Relaxed structures: P63/mmc WS2(0001) on F-43m AlAs(110)

10 cells of WS2(0001) on 4 of AlAs(110), with [1-100] along [001]; the film is strained by +3.3% and +1.2% in the plane and −0.6% along its normal. The learned potential PET-MAD placed the film on the substrate, for up to three pairs of terminations. DFT then relaxed up to 6 Å on each side of the interface, with the rest of the substrate held and the rest of the film rigid, and the same atoms of each slab alone.

The strained slab of P63/mmc WS2(0001) alone (80 S and 40 W atoms), relaxed in r2SCAN+rVV10:
120
Lattice="0 5.6672 0 -16.0292 0 0 0 0 34.56" pbc="T T F"
S -15 2.647 6.495
S -11.794 2.647 6.495
S -8.589 2.647 6.495
S -5.383 2.647 6.495
S -2.177 2.647 6.495
S -13.397 5.481 6.495
S -10.192 5.481 6.494
S -6.986 5.481 6.495
S -3.78 5.481 6.495
S -0.574 5.481 6.495
W -13.397 1.697 8.034
W -10.191 1.696 8.034
W -6.986 1.697 8.034
W -3.78 1.697 8.034
W -0.574 1.697 8.034
W -15 4.53 8.034
W -11.794 4.53 8.034
W -8.589 4.53 8.034
W -5.383 4.531 8.034
W -2.177 4.531 8.034
S -15 2.647 9.572
S -11.794 2.647 9.572
S -8.589 2.647 9.572
S -5.383 2.647 9.572
S -2.177 2.647 9.571
S -13.397 5.48 9.572
S -10.191 5.48 9.572
S -6.986 5.48 9.572
S -3.78 5.48 9.571
S -0.574 5.48 9.571
S -15.001 0.776 12.616
S -11.795 0.776 12.616
S -8.589 0.776 12.616
S -5.383 0.776 12.616
S -2.178 0.776 12.616
S -13.398 3.61 12.616
S -10.192 3.61 12.616
S -6.986 3.61 12.616
S -3.78 3.61 12.616
S -0.575 3.61 12.616
W -13.398 1.725 14.158
W -10.192 1.725 14.158
W -6.986 1.725 14.158
W -3.78 1.725 14.158
W -0.574 1.725 14.158
W -15.001 4.558 14.158
W -11.795 4.558 14.158
W -8.589 4.558 14.158
W -5.383 4.558 14.158
W -2.177 4.558 14.158
S -15.001 0.776 15.701
S -11.795 0.776 15.701
S -8.589 0.776 15.701
S -5.383 0.776 15.701
S -2.178 0.776 15.701
S -13.398 3.61 15.701
S -10.192 3.61 15.701
S -6.986 3.61 15.701
S -3.78 3.61 15.701
S -0.575 3.61 15.701
S -13.399 1.729 18.791
S -10.193 1.729 18.791
S -6.987 1.729 18.791
S -3.782 1.729 18.791
S -0.576 1.729 18.791
S -15.002 4.563 18.791
S -11.796 4.563 18.791
S -8.59 4.563 18.791
S -5.385 4.563 18.791
S -2.179 4.563 18.791
W -15.002 0.78 20.333
W -11.796 0.78 20.333
W -8.59 0.78 20.333
W -5.384 0.78 20.333
W -2.179 0.78 20.333
W -13.399 3.614 20.333
W -10.193 3.614 20.333
W -6.987 3.614 20.333
W -3.781 3.614 20.333
W -0.576 3.614 20.333
S -13.399 1.729 21.876
S -10.193 1.729 21.876
S -6.988 1.729 21.876
S -3.782 1.729 21.876
S -0.576 1.729 21.876
S -15.002 4.562 21.876
S -11.796 4.562 21.876
S -8.591 4.562 21.876
S -5.385 4.562 21.876
S -2.179 4.562 21.876
S -15.003 0.773 24.934
S -11.797 0.773 24.934
S -8.591 0.773 24.934
S -5.385 0.773 24.934
S -2.179 0.773 24.934
S -13.4 3.607 24.934
S -10.194 3.607 24.934
S -6.988 3.607 24.934
S -3.782 3.607 24.934
S -0.576 3.607 24.934
W -13.4 1.721 26.477
W -10.194 1.721 26.477
W -6.989 1.721 26.477
W -3.783 1.721 26.477
W -0.577 1.721 26.477
W -15.003 4.555 26.477
W -11.797 4.555 26.477
W -8.591 4.555 26.477
W -5.386 4.555 26.477
W -2.18 4.555 26.477
S -15.002 0.772 28.02
S -11.796 0.772 28.02
S -8.59 0.772 28.02
S -5.384 0.772 28.02
S -2.178 0.772 28.02
S -13.399 3.606 28.02
S -10.193 3.606 28.02
S -6.987 3.606 28.02
S -3.781 3.606 28.02
S -0.576 3.606 28.02
